Relaxed crystal structures

K2Nb2O5F (P4/mmm), relaxed in r2SCAN:
{"group": "P4/mmm", "cell": {"a": 5.644, "c": 4.1}, "sites": [["K", "2e", 0, 0.5, 0.5], ["Nb", "1a", 0, 0, 0], ["Nb", "1c", 0.5, 0.5, 0], ["F", "1b", 0, 0, 0.5], ["O", "1d", 0.5, 0.5, 0.5], ["O", "4j", 0.2464, 0.2464, 0]]}
